Relaxed surfaces of Sr4AlYO6Cl2 (Pmma)

Miller indices refer to the conventional cell with roughly a = 5.7 Å, b = 5.7 Å, c = 14.2 Å. A slab's termination, or an adsorbate's site, needn't be the most stable one. Unless it was free, the lattice is the bulk crystal's, which may come from another functional.

A (001) slab (2 Al, 4 Cl, 12 O, 8 Sr and 2 Y atoms), relaxed in r2SCAN+rVV10:
28
Lattice="5.6761 0 0 0 5.6906 0 0 0 27.6779" pbc="T T F"
Cl 0 4.268 7.629
Cl 2.838 1.423 7.808
Sr 0 1.423 8.919
Sr 2.838 4.268 8.897
O 1.305 2.963 10.494
O 4.371 2.963 10.494
O 1.305 5.573 10.494
O 4.371 5.573 10.494
Y 2.838 1.423 10.755
Al 0 4.268 10.866
Sr 2.838 4.268 12.455
Sr 0 1.423 12.559
O 0 4.268 12.695
O 2.838 1.423 12.857
O 2.838 4.268 14.821
O 0 1.423 14.983
Sr 0 4.268 15.119
Sr 2.838 1.423 15.223
Al 0 1.423 16.812
Y 2.838 4.268 16.923
O 1.305 0.117 17.183
O 4.371 0.117 17.183
O 1.305 2.728 17.183
O 4.371 2.728 17.183
Sr 2.838 1.423 18.78
Sr 0 4.268 18.759
Cl 2.838 4.268 19.87
Cl 0 1.423 20.049

A (001) slab (4 Al, 8 Cl, 24 O, 16 Sr and 4 Y atoms), relaxed in r2SCAN+rVV10 with the first 30 atoms held:
56
Lattice="5.6761 0 0 0 5.6906 0 0 0 41.9124" pbc="T T F"
O 2.838 1.423 12.861
O 2.838 4.268 14.817
O 0 1.423 14.982
Sr 0 4.268 15.123
Sr 2.838 1.423 15.225
Al 0 1.423 16.809
Y 2.838 4.268 16.917
O 1.305 0.119 17.185
O 4.371 0.119 17.185
O 1.305 2.727 17.185
O 4.371 2.727 17.185
Sr 2.838 1.423 18.778
Sr 0 4.268 18.782
Cl 2.838 4.268 19.848
Cl 0 1.423 19.978
Cl 0 4.268 21.935
Cl 2.838 1.423 22.064
Sr 0 1.423 23.131
Sr 2.838 4.268 23.134
O 1.305 2.964 24.727
O 4.371 2.964 24.727
O 1.305 5.572 24.727
O 4.371 5.572 24.727
Y 2.838 1.423 24.995
Al 0 4.268 25.104
Sr 2.838 4.268 26.688
Sr 0 1.423 26.79
O 0 4.268 26.93
O 2.838 1.423 27.095
O 2.838 4.268 29.052
Cl 0 4.268 7.634
Cl 2.838 1.423 7.813
Sr 0 1.423 8.918
Sr 2.838 4.268 8.897
O 1.305 2.963 10.495
O 4.371 2.963 10.495
O 1.305 5.573 10.495
O 4.371 5.573 10.495
Y 2.838 1.423 10.757
Al 0 4.268 10.869
Sr 2.838 4.268 12.453
Sr 0 1.423 12.559
O 0 4.268 12.697
O 0 1.423 29.215
Sr 0 4.268 29.353
Sr 2.838 1.423 29.46
Al 0 1.423 31.044
Y 2.838 4.268 31.155
O 1.305 0.118 31.417
O 4.371 0.118 31.417
O 1.305 2.727 31.417
O 4.371 2.727 31.417
Sr 2.838 1.423 33.015
Sr 0 4.268 32.994
Cl 2.838 4.268 34.099
Cl 0 1.423 34.278
